Relaxed structures: In0.375Ga0.625As/In0.625Al0.25Ga0.125P on In0.25Ga0.75As(001)

Each layer is strained to the substrate's lattice, and an alloy is one quasirandom cell.

Bulk In0.625Al0.25Ga0.125P, strained in its (001) plane (4 Al, 2 Ga, 10 In and 16 P atoms), relaxed in r2SCAN+rVV10:
32
Lattice="8.1459 0 0 0 8.1459 0 0 0 11.3539" pbc="T T T"
Ga 4.109 4.112 0.761
Al 8.114 4.109 0.76
In 4.111 8.11 0.761
In 8.108 8.108 0.761
P 2.038 4.185 2.022
P 6.112 4.078 2.135
P 2.037 8.04 2.186
P 6.109 0.003 2.306
In 2.038 2.076 3.494
Al 6.107 2.069 3.503
Ga 2.039 6.076 3.479
Al 6.108 6.082 3.491
P 0 6.096 4.76
P 4.073 6.097 4.762
P 4.183 2.042 4.874
P 8.034 2.043 4.872
In 4.108 4.107 6.325
In 8.109 4.107 6.324
In 4.107 8.106 6.337
In 8.11 8.106 6.337
P 2.036 0.001 7.809
P 2.036 4.072 7.752
P 6.109 4.184 7.869
P 6.107 8.036 7.926
In 2.037 2.07 9.283
In 6.11 2.07 9.285
In 2.036 6.076 9.279
Al 6.109 6.074 9.279
P 4.182 6.01 10.672
P 8.035 6.005 10.673
P 0.002 2.137 10.793
P 4.072 2.138 10.791

A superlattice of the two layers (7 Al, 24 As, 19 Ga, 22 In and 24 P atoms), relaxed in r2SCAN:
96
Lattice="8.1459 0 0 0 8.1459 0 0 0 34.6436" pbc="T T T"
Ga 4.088 4.122 0.638
Ga 8.133 4.13 0.633
Ga 4.09 8.087 0.615
In 8.135 8.096 0.64
As 2.039 4.162 2.014
As 6.108 4.184 2.045
As 5.998 8.036 2.14
As 2.153 8.052 2.109
In 2.079 2.068 3.57
In 6.068 2.07 3.573
Ga 2.074 6.073 3.56
Ga 6.072 6.074 3.593
As 0.008 6.105 4.929
As 0.002 2.027 5.105
As 4.065 6.003 5.054
As 4.073 2.139 5.229
In 0.002 4.112 6.632
Ga 4.07 4.11 6.644
In 0.003 8.094 6.636
In 4.071 8.103 6.639
As 2.139 4.092 8.155
As 6.007 4.094 8.151
As 2.038 8.139 8.262
As 6.108 8.138 8.258
Ga 2.072 2.071 9.595
Ga 6.073 2.071 9.595
Ga 2.073 6.086 9.594
Ga 6.073 6.086 9.593
As 0 6.017 10.911
As 0.001 2.137 10.951
As 4.072 6.118 11.033
As 4.071 2.027 11.071
Ga 0.002 4.104 12.412
Ga 4.07 4.098 12.432
In 0.002 8.124 12.447
Ga 4.071 8.115 12.489
As 6.114 4.144 13.806
As 2.031 4.152 13.818
As 2.122 8.058 13.978
As 6.024 8.066 13.968
In 2.049 2.09 15.42
In 6.095 2.091 15.421
Ga 2.05 6.045 15.385
Ga 6.096 6.044 15.354
As 4.091 5.985 16.797
As 8.128 5.996 16.768
As 0.001 2.136 17.009
As 4.07 2.146 17.036
Ga 4.09 4.136 18.424
Al 8.128 4.135 18.397
In 4.095 8.073 18.384
In 8.121 8.072 18.375
P 2.029 4.197 19.695
P 6.117 4.107 19.775
P 2.033 8.031 19.84
P 6.111 8.131 19.925
Al 6.109 2.066 21.133
In 2.034 2.07 21.152
Ga 2.035 6.084 21.158
Al 6.11 6.092 21.159
P 4.076 6.098 22.439
P 8.141 6.099 22.441
P 4.19 2.044 22.528
P 8.025 2.044 22.531
In 4.111 4.103 24.004
In 8.106 4.104 24.004
In 4.109 8.112 24.014
In 8.106 8.112 24.014
P 2.035 4.07 25.443
P 2.034 0.004 25.491
P 6.109 4.183 25.563
P 6.108 8.038 25.612
In 2.034 2.066 26.982
In 6.113 2.066 26.984
In 2.032 6.082 26.976
Al 6.111 6.079 26.977
P 4.183 6.023 28.375
P 8.031 6.012 28.389
P 0.001 2.131 28.506
P 4.074 2.125 28.491
Ga 4.109 4.108 29.801
Al 8.111 4.106 29.828
In 4.115 8.113 29.852
In 8.105 8.111 29.854
P 2.053 4.182 31.069
P 6.093 4.071 31.198
P 2.038 8.042 31.288
P 6.11 0.012 31.424
In 2.057 2.099 32.576
Al 6.092 2.096 32.621
Ga 2.058 6.05 32.554
Al 6.097 6.059 32.571
P 0.006 5.997 33.817
P 4.075 6.081 33.889
P 4.164 2.054 34.035
P 8.055 2.152 33.965
